Relaxed structures from a DFT study of Cr on Se's site in free-standing monolayer 2H-MoSe2

They can include metastable forms and reference structures, such as a clean host or a free molecule. Learned potentials proposed many of the starting structures, and made any amorphous part.

A slab (CrMo36Se71, charge -1, net moment 3 μB), relaxed in rev-vdW-DF2:
108
Lattice="19.8217 0 0 -9.9108 17.1661 0 0 0 19" pbc="T T F"
Se 0.001 1.907 7.748
Se 3.337 1.893 7.801
Se 16.487 1.894 7.801
Se -1.656 4.803 7.801
Se 1.656 4.803 7.801
Se -8.231 16.191 7.801
Se 8.23 16.191 7.801
Se 6.616 1.907 7.887
Se 9.911 1.907 7.905
Se 13.207 1.907 7.886
Se 4.957 4.769 7.881
Se 8.26 4.768 7.906
Se 11.562 4.768 7.906
Se 14.865 4.769 7.881
Se -3.308 7.636 7.886
Se 3.308 7.636 7.886
Se 6.607 7.631 7.906
Se 9.911 7.629 7.913
Se 13.214 7.631 7.906
Se 0 7.653 7.868
Se -4.956 10.49 7.905
Se -1.653 10.498 7.895
Se 1.653 10.498 7.895
Se 4.956 10.49 7.905
Se 8.258 10.49 7.906
Se 11.564 10.49 7.906
Se -6.603 13.344 7.887
Se -3.298 13.347 7.895
Se 3.297 13.346 7.894
Se 6.603 13.344 7.886
Se 0 13.351 7.9
Se 9.911 13.35 7.881
Se -4.935 16.201 7.868
Se -1.645 16.21 7.895
Se 1.644 16.21 7.895
Se 4.935 16.201 7.867
Mo 0 0.011 9.415
Mo -1.641 2.855 9.416
Mo 1.643 2.855 9.415
Mo 3.299 0.003 9.499
Mo 16.523 0.003 9.499
Mo 4.937 2.851 9.534
Mo 14.885 2.851 9.533
Mo -3.285 5.711 9.533
Mo 0 5.716 9.499
Mo 3.285 5.711 9.533
Mo -8.259 14.326 9.534
Mo 8.259 14.326 9.533
Mo 6.608 -0.002 9.556
Mo 13.214 -0.002 9.556
Mo 8.254 2.858 9.574
Mo 11.568 2.858 9.574
Mo 6.601 5.718 9.57
Mo 9.911 5.719 9.581
Mo 13.221 5.718 9.57
Mo -4.95 8.58 9.574
Mo -1.651 8.584 9.556
Mo 1.651 8.584 9.556
Mo 4.95 8.58 9.573
Mo 8.257 8.584 9.581
Mo 11.565 8.584 9.581
Mo -3.301 11.445 9.573
Mo 0 11.444 9.57
Mo 3.301 11.445 9.573
Mo -6.607 11.45 9.574
Mo 6.607 11.45 9.573
Mo 9.911 11.452 9.57
Mo -4.954 14.305 9.556
Mo -1.652 14.305 9.571
Mo 1.652 14.305 9.57
Mo 4.954 14.305 9.556
Mo 0 17.163 9.573
Se 3.203 1.902 11.168
Se 6.575 1.906 11.227
Se 9.911 1.905 11.244
Se 13.247 1.906 11.227
Se 16.62 1.901 11.168
Se -1.596 4.683 11.168
Se 1.596 4.684 11.167
Se 4.925 4.751 11.215
Se 8.249 4.764 11.247
Se 11.573 4.764 11.247
Se 14.897 4.751 11.215
Se -3.286 7.602 11.227
Se 0 7.599 11.205
Se 3.286 7.602 11.227
Se 6.598 7.623 11.247
Se 13.224 7.623 11.247
Se -4.954 10.491 11.244
Se -1.65 10.482 11.24
Se 1.65 10.482 11.24
Se 4.954 10.491 11.244
Se 8.26 10.502 11.247
Se 11.562 10.502 11.247
Se -6.622 13.38 11.227
Se -3.31 13.357 11.24
Se 0 13.351 11.242
Se 3.31 13.357 11.24
Se 6.622 13.38 11.227
Se 9.911 13.387 11.215
Se -4.982 16.228 11.206
Se -1.66 16.215 11.24
Se 1.66 16.215 11.24
Se 4.982 16.228 11.205
Se -8.305 16.304 11.168
Se 8.304 16.303 11.168
Cr 0.003 1.907 11.25
Se 9.911 7.629 11.252
